Relaxed point defects in SbO2 (C2/c)

Each is one defect in a periodic cell, named by the atoms that it adds and removes. Nearby atoms may have rearranged, and its site needn't be the most stable one. Unless it was free, the lattice is the bulk crystal's, which may come from another functional.

One interstitial H atom (HO48Sb24, charge -1), loosely relaxed in r2SCAN+rVV10:
73
Lattice="4.6775 -7.2669 5.1875 4.6775 7.2669 5.1875 -2.7245 0 10.3896" pbc="T T T"
H 2.18 1.056 2.614
O 1.592 0.377 3.113
O 2.51 -2.095 4.296
O 2.718 2.838 4.306
Sb 1.666 1.257 5.317
O 3.487 -4.397 5.363
O 3.682 0.379 5.374
O 3.497 5.319 5.374
O 0.488 -0.444 6.087
Sb 4.282 -5.861 6.512
Sb 4.402 -1.084 6.506
Sb 4.247 3.813 6.51
O 1.916 -2.744 6.91
O 1.995 2.223 7.139
O 5.141 -4.384 7.65
O 5.184 0.416 7.641
O 5.171 5.28 7.607
Sb 7.002 -3.582 7.816
Sb 0.94 -1.251 7.768
Sb 7.016 1.222 7.791
O 2.778 -5.239 7.947
O 2.798 -0.436 7.914
O 2.812 4.527 8.014
O 0.075 0.324 8.609
O 6.074 2.72 8.65
O 6.057 -2.07 8.655
Sb 3.626 1.052 9.041
Sb 3.566 -3.744 9.095
Sb 3.707 5.933 9.177
O 1.187 -2.167 9.494
O 7.271 0.314 9.519
O 1.154 2.781 9.645
O 4.334 -5.178 10.235
O 4.479 -0.42 10.195
O 4.456 4.352 10.208
Sb 6.326 -1.185 10.384
Sb 0.269 1.181 10.355
Sb 6.32 3.631 10.375
O 2.051 -4.416 10.534
O 2.135 0.442 10.547
O 2.187 5.308 10.585
O -0.555 -0.443 11.101
O 5.381 2.132 11.247
O 5.429 -2.683 11.296
Sb 2.983 -5.867 11.65
Sb 2.983 -1.058 11.644
Sb 2.957 3.756 11.693
O 0.551 -2.819 12.094
O 6.614 -0.254 12.088
O 0.334 2 12.173
O 3.807 -4.384 12.828
O 3.836 0.368 12.787
Sb -0.361 -1.317 12.881
O 3.786 5.165 12.88
Sb 5.638 1.196 12.964
Sb 5.66 -3.582 13.057
O 1.48 -0.507 13.124
O 1.458 4.447 13.097
O 1.436 -5.246 13.163
O 4.664 2.669 13.824
O 4.714 -2.104 13.885
Sb 2.306 -3.807 14.279
Sb 2.287 0.988 14.313
Sb 2.303 5.883 14.277
O 5.95 0.28 14.691
O 3.093 -5.31 15.393
O 3.201 -0.465 15.413
O 3.074 4.37 15.408
Sb 4.909 3.593 15.538
Sb 5.017 -1.202 15.605
O 3.997 2.091 16.434
O 4.075 -2.721 16.457
O 5.235 -0.284 17.326

One interstitial H atom (HO96Sb48, charge +1), loosely relaxed in r2SCAN+rVV10:
145
Lattice="-12.0796 -4.8446 0.0145 -3.3153 -7.2669 -10.3823 6.0398 -12.1115 -0.0073" pbc="T T T"
Sb -0.297 -20.581 -10.373
O -10.551 -21.366 -10.214
O -4.492 -18.944 -10.209
O -10.535 -16.559 -10.229
O -4.496 -14.105 -10.214
O -10.542 -11.677 -10.186
O -4.491 -9.258 -10.203
O -7.26 -19.681 -9.515
O -1.242 -17.242 -9.507
O -7.277 -14.818 -9.511
O -13.293 -12.458 -9.505
O -1.241 -12.421 -9.521
O -7.282 -9.963 -9.492
Sb -3.646 -20.426 -9.099
Sb -9.706 -18.019 -9.083
Sb 2.314 -17.992 -9.114
Sb -3.668 -15.588 -9.083
Sb -9.682 -13.18 -9.097
Sb -3.658 -10.739 -9.082
O -6.091 -17.248 -8.662
O -12.075 -14.914 -8.664
O -0.044 -14.826 -8.669
O -6.079 -12.396 -8.662
O -6.075 -7.54 -8.652
O -12.33 -10.101 -8.553
O -2.83 -18.966 -7.955
O -8.871 -16.529 -7.963
O -2.826 -14.113 -7.955
O -8.859 -11.705 -7.955
O -2.811 -9.247 -7.955
O -8.885 -21.368 -7.944
Sb -7.048 -20.541 -7.771
Sb -0.99 -18.165 -7.784
Sb -7.024 -15.748 -7.787
Sb -13.012 -13.447 -7.827
Sb -0.98 -13.335 -7.789
Sb -7.018 -10.909 -7.783
O -5.188 -19.828 -7.618
O 0.851 -17.372 -7.615
O -5.18 -14.966 -7.616
O -11.203 -12.592 -7.611
O 0.871 -12.565 -7.617
H -13.267 -11.043 -7.587
O -5.177 -10.108 -7.611
O -1.693 -6.861 -7.007
O -7.984 -19.066 -6.899
O -1.929 -16.683 -6.899
O -7.966 -14.257 -6.909
O -1.906 -11.824 -6.919
O -7.969 -9.422 -6.904
Sb -4.353 -18.335 -6.49
Sb -10.371 -15.919 -6.487
Sb 1.697 -15.901 -6.482
Sb -4.341 -13.492 -6.487
Sb -10.352 -11.089 -6.49
Sb -4.382 -8.651 -6.458
O -6.768 -16.671 -6.063
O -0.727 -14.259 -6.064
O -6.764 -11.837 -6.064
O -0.768 -9.379 -6.065
O -6.758 -7.003 -6.069
O -12.834 -9.366 -6.03
O -3.508 -14.971 -5.356
O -9.543 -12.546 -5.351
O 2.53 -12.538 -5.359
O -3.517 -10.134 -5.361
O -9.555 -7.699 -5.354
O -3.49 -5.288 -5.365
Sb -7.705 -18.156 -5.17
Sb -1.665 -15.75 -5.182
Sb -7.698 -13.338 -5.188
Sb -1.67 -10.913 -5.188
Sb -7.713 -8.486 -5.188
Sb -1.637 -5.997 -5.104
O -5.863 -18.949 -5.016
O 0.181 -16.541 -5.016
O -5.855 -14.116 -5.018
O -11.893 -11.661 -4.993
O 0.177 -11.678 -5.022
O -5.861 -9.276 -5.022
O -2.558 -7.556 -4.368
O -2.597 -17.25 -4.311
O -8.647 -14.821 -4.307
O 3.447 -14.817 -4.309
O -2.599 -12.407 -4.307
O -8.644 -9.988 -4.318
Sb -5.024 -15.594 -3.893
Sb 1.008 -13.158 -3.894
Sb -5.02 -10.76 -3.883
Sb -11.065 -8.313 -3.876
Sb 1.013 -8.322 -3.892
Sb -5.027 -5.896 -3.871
O -7.445 -17.238 -3.453
O -1.408 -14.829 -3.452
O -7.439 -12.406 -3.471
O -1.407 -9.971 -3.48
O -7.441 -7.562 -3.47
O -1.395 -5.108 -3.402
O -4.185 -14.118 -2.759
O -10.228 -11.698 -2.755
O 1.847 -11.685 -2.763
O -4.186 -9.256 -2.784
O -10.227 -6.842 -2.752
O -4.188 -4.404 -2.759
Sb -2.344 -13.331 -2.581
Sb -8.382 -10.918 -2.599
Sb 3.692 -10.898 -2.599
Sb -2.343 -8.478 -2.606
Sb -8.379 -6.072 -2.59
Sb -2.351 -3.601 -2.564
O -6.543 -14.96 -2.425
O -0.502 -12.547 -2.411
O -6.538 -10.123 -2.432
O -0.504 -7.688 -2.435
O -6.536 -5.282 -2.409
O -0.501 -2.834 -2.414
O -3.277 -16.686 -1.722
O 2.743 -14.228 -1.71
O -3.281 -11.832 -1.718
O -9.331 -9.42 -1.739
O 2.746 -9.408 -1.725
O -3.27 -6.971 -1.739
Sb -5.696 -13.491 -1.303
Sb 0.335 -11.054 -1.299
Sb -5.702 -8.651 -1.297
Sb -11.733 -6.212 -1.276
Sb 0.337 -6.216 -1.293
Sb -5.711 -3.788 -1.291
O -8.131 -11.833 -0.874
O 3.954 -11.818 -0.871
O -2.088 -9.402 -0.884
O -8.131 -7.004 -0.87
O -2.095 -4.542 -0.853
O -2.115 -14.246 -0.831
O -4.889 -14.993 -0.179
O 1.169 -12.532 -0.16
O -4.866 -10.128 -0.174
O 1.158 -7.702 -0.176
O -4.866 -5.266 -0.171
O 1.18 -2.859 -0.166
Sb -3.021 -10.897 -0.005
Sb -9.063 -8.522 -0.021
Sb 2.999 -8.474 -0.009
Sb -3.021 -6.056 -0.001
Sb -9.083 -3.658 0.004
